Relaxed point defects in ZnZr6N3 (P21/m)

Each is one defect in a periodic cell, named by the atoms that it adds and removes. Nearby atoms may have rearranged, and its site needn't be the most stable one. Unless it was free, the lattice is the bulk crystal's, which may come from another functional.

O in place of one N atom (N17OZn6Zr36), relaxed in r2SCAN:
60
Lattice="0 -9.7526 0 -10.0666 0 0.0011 3.2663 0 -9.7677" pbc="T T T"
N -5.446 -7.325 -9.537
N -5.436 -4.064 -9.532
N -5.446 -0.802 -9.537
Zr -0.4 -8.94 -9.244
Zr -0.339 -5.697 -9.23
Zr -0.339 -2.43 -9.23
Zr 2.431 -7.278 -8.51
Zr 2.428 -4.064 -8.547
Zr 2.431 -0.849 -8.51
Zr -4.738 -8.94 -8.13
Zr -4.739 -5.687 -8.124
Zr -4.739 -2.44 -8.124
N 0.192 -7.32 -7.671
N 0.185 -4.064 -7.67
N 0.192 -0.807 -7.671
Zr -2.111 -7.315 -7.167
Zr -2.112 -4.064 -7.162
Zr -2.111 -0.812 -7.167
N -3.414 -8.94 -6.28
Zr 0.516 -8.94 -6.252
N -3.417 -5.689 -6.28
N -3.417 -2.438 -6.28
Zn -6.853 -8.94 -6.194
Zn -6.854 -5.676 -6.196
Zr 0.519 -5.688 -6.245
Zn -6.854 -2.451 -6.196
Zr 0.519 -2.439 -6.245
Zr -4.638 -7.313 -5.363
Zr -4.639 -4.064 -5.362
Zr -4.638 -0.814 -5.363
Zr -2.157 -8.94 -4.399
Zr -2.157 -5.687 -4.401
Zr -2.157 -2.44 -4.401
Zn 0.054 -7.315 -3.569
Zn 0.056 -4.064 -3.569
Zn 0.054 -0.812 -3.569
Zr -7.317 -7.306 -3.533
N -3.383 -7.314 -3.482
Zr -7.319 -4.064 -3.524
N -3.388 -4.064 -3.487
Zr -7.317 -0.821 -3.533
N -3.383 -0.813 -3.482
Zr -4.69 -8.94 -2.596
Zr -4.686 -5.689 -2.601
Zr -4.686 -2.438 -2.601
N -6.995 -8.94 -2.105
N -6.99 -5.687 -2.098
N -6.99 -2.441 -2.098
Zr -2.074 -7.307 -1.649
Zr -2.067 -4.064 -1.642
Zr -2.074 -0.82 -1.649
Zr -9.166 -8.94 -1.262
Zr -9.229 -5.692 -1.213
Zr -9.229 -2.435 -1.213
Zr -6.464 -7.312 -0.538
Zr -6.457 -4.064 -0.536
Zr -6.464 -0.815 -0.538
O -1.344 -8.94 -0.219
N -1.363 -5.694 -0.236
N -1.363 -2.434 -0.236

One N vacancy (N17Zn6Zr36), relaxed in r2SCAN:
59
Lattice="0 -9.7526 0 -10.0666 0 0.0011 3.2663 0 -9.7677" pbc="T T T"
N -5.427 -7.314 -9.533
N -5.439 -4.064 -9.537
N -5.427 -0.813 -9.533
Zr -0.394 -8.94 -9.233
Zr -0.322 -5.706 -9.229
Zr -0.322 -2.421 -9.229
Zr 2.437 -4.064 -8.551
Zr 2.441 -7.267 -8.5
Zr 2.441 -0.861 -8.5
Zr -4.746 -8.94 -8.131
Zr -4.728 -5.688 -8.122
Zr -4.728 -2.439 -8.122
N 0.182 -7.307 -7.667
N 0.186 -4.064 -7.678
N 0.182 -0.82 -7.667
Zr -2.109 -7.311 -7.162
Zr -2.105 -4.064 -7.153
Zr -2.109 -0.816 -7.162
N -3.414 -8.94 -6.289
Zr 0.513 -8.94 -6.278
N -3.412 -5.685 -6.28
N -3.412 -2.442 -6.28
Zn -6.851 -8.94 -6.177
Zn -6.852 -5.672 -6.2
Zr 0.519 -5.688 -6.246
Zn -6.852 -2.455 -6.2
Zr 0.519 -2.439 -6.246
Zr -4.638 -7.313 -5.368
Zr -4.635 -4.064 -5.363
Zr -4.638 -0.814 -5.368
Zr -2.157 -8.94 -4.406
Zr -2.152 -5.691 -4.396
Zr -2.152 -2.437 -4.396
Zn 0.056 -7.343 -3.577
Zn 0.053 -4.064 -3.559
Zn 0.056 -0.784 -3.577
Zr -7.321 -7.303 -3.532
N -3.39 -7.319 -3.494
Zr -7.326 -4.064 -3.522
N -3.395 -4.064 -3.493
Zr -7.321 -0.824 -3.532
N -3.39 -0.808 -3.494
Zr -4.697 -8.94 -2.61
Zr -4.69 -5.69 -2.607
Zr -4.69 -2.437 -2.607
N -6.983 -8.94 -2.106
N -6.997 -5.684 -2.094
N -6.997 -2.443 -2.094
Zr -2.087 -7.278 -1.666
Zr -2.074 -4.064 -1.652
Zr -2.087 -0.849 -1.666
Zr -9.156 -8.94 -1.248
Zr -9.246 -5.703 -1.198
Zr -9.246 -2.424 -1.198
Zr -6.47 -7.305 -0.544
Zr -6.468 -4.064 -0.541
Zr -6.47 -0.822 -0.544
N -1.359 -5.682 -0.242
N -1.359 -2.445 -0.242
